Relaxed structures: Y2Pt10Al3Ga

In Y2Pt10Al3Ga, every Al atom was replaced by Zn, Cd or In. Each began in the structure of Y2Pt10Al3Ga, and the atoms and the lattice relaxed within its symmetry.

Y2Pt10Zn3Ga (Amm2), relaxed in PBEsol (VASP):
{"group": "Amm2", "cell": {"a": 5.761, "b": 5.761, "c": 14.946}, "sites": [["Ga", "2a", 0, 0, 0.2534], ["Pt", "2a", 0, 0, 0.5003], ["Pt", "2b", 0.5, 0, 0.9999], ["Pt", "8f", 0.2489, 0.2489, 0.1393], ["Pt", "8f", 0.2501, 0.2499, 0.3606], ["Y", "2a", 0, 0, 0.9995], ["Y", "2b", 0.5, 0, 0.5], ["Zn", "2a", 0, 0, 0.7481], ["Zn", "2b", 0.5, 0, 0.248], ["Zn", "2b", 0.5, 0, 0.751]]}

Y2Pt10Cd3Ga (Amm2), relaxed in PBEsol (VASP):
{"group": "Amm2", "cell": {"a": 5.806, "b": 5.809, "c": 15.739}, "sites": [["Cd", "2a", 0, 0, 0.7484], ["Cd", "2b", 0.5, 0, 0.2472], ["Cd", "2b", 0.5, 0, 0.7486], ["Ga", "2a", 0, 0, 0.2605], ["Pt", "2a", 0, 0, 0.5006], ["Pt", "2b", 0.5, 0, 0.9996], ["Pt", "8f", 0.2417, 0.242, 0.1289], ["Pt", "8f", 0.2489, 0.2459, 0.3701], ["Y", "2a", 0, 0, 0.9966], ["Y", "2b", 0.5, 0, 0.5027]]}

Y2Pt10In3Ga (Amm2), relaxed in PBEsol (VASP):
{"group": "Amm2", "cell": {"a": 5.846, "b": 5.851, "c": 15.661}, "sites": [["Ga", "2a", 0, 0, 0.2581], ["In", "2a", 0, 0, 0.747], ["In", "2b", 0.5, 0, 0.2463], ["In", "2b", 0.5, 0, 0.7523], ["Pt", "2a", 0, 0, 0.5007], ["Pt", "2b", 0.5, 0, 0.9988], ["Pt", "8f", 0.2449, 0.2447, 0.1309], ["Pt", "8f", 0.247, 0.2452, 0.3684], ["Y", "2a", 0, 0, 0.9982], ["Y", "2b", 0.5, 0, 0.5017]]}

Y2Pt10In3Ga (Amm2), held on the lattice of Y2Pt10Al3Ga, relaxed in r2SCAN (VASP):
{"group": "Amm2", "cell": {"a": 5.799, "b": 5.796, "c": 15.089}, "sites": [["Ga", "2a", 0, 0, 0.7443], ["In", "2a", 0, 0, 0.2521], ["In", "2b", 0.5, 0, 0.248], ["In", "2b", 0.5, 0, 0.7529], ["Pt", "2a", 0, 0, 0.499], ["Pt", "2b", 0.5, 0, 0.0015], ["Pt", "8f", 0.2446, 0.2444, 0.8684], ["Pt", "8f", 0.2463, 0.2445, 0.6321], ["Y", "2a", 0, 0, 0.0019], ["Y", "2b", 0.5, 0, 0.4982]]}

Y2Pt10In3Ga (Amm2), held on the lattice of Y2Pt10Al3Ga, relaxed in PBEsol (VASP):
{"group": "Amm2", "cell": {"a": 5.761, "b": 5.76, "c": 15.003}, "sites": [["Ga", "2a", 0, 0, 0.7448], ["In", "2a", 0, 0, 0.2521], ["In", "2b", 0.5, 0, 0.248], ["In", "2b", 0.5, 0, 0.7527], ["Pt", "2a", 0, 0, 0.4991], ["Pt", "2b", 0.5, 0, 0.0013], ["Pt", "8f", 0.2448, 0.2446, 0.8691], ["Pt", "8f", 0.2466, 0.2447, 0.6314], ["Y", "2a", 0, 0, 0.0018], ["Y", "2b", 0.5, 0, 0.4983]]}
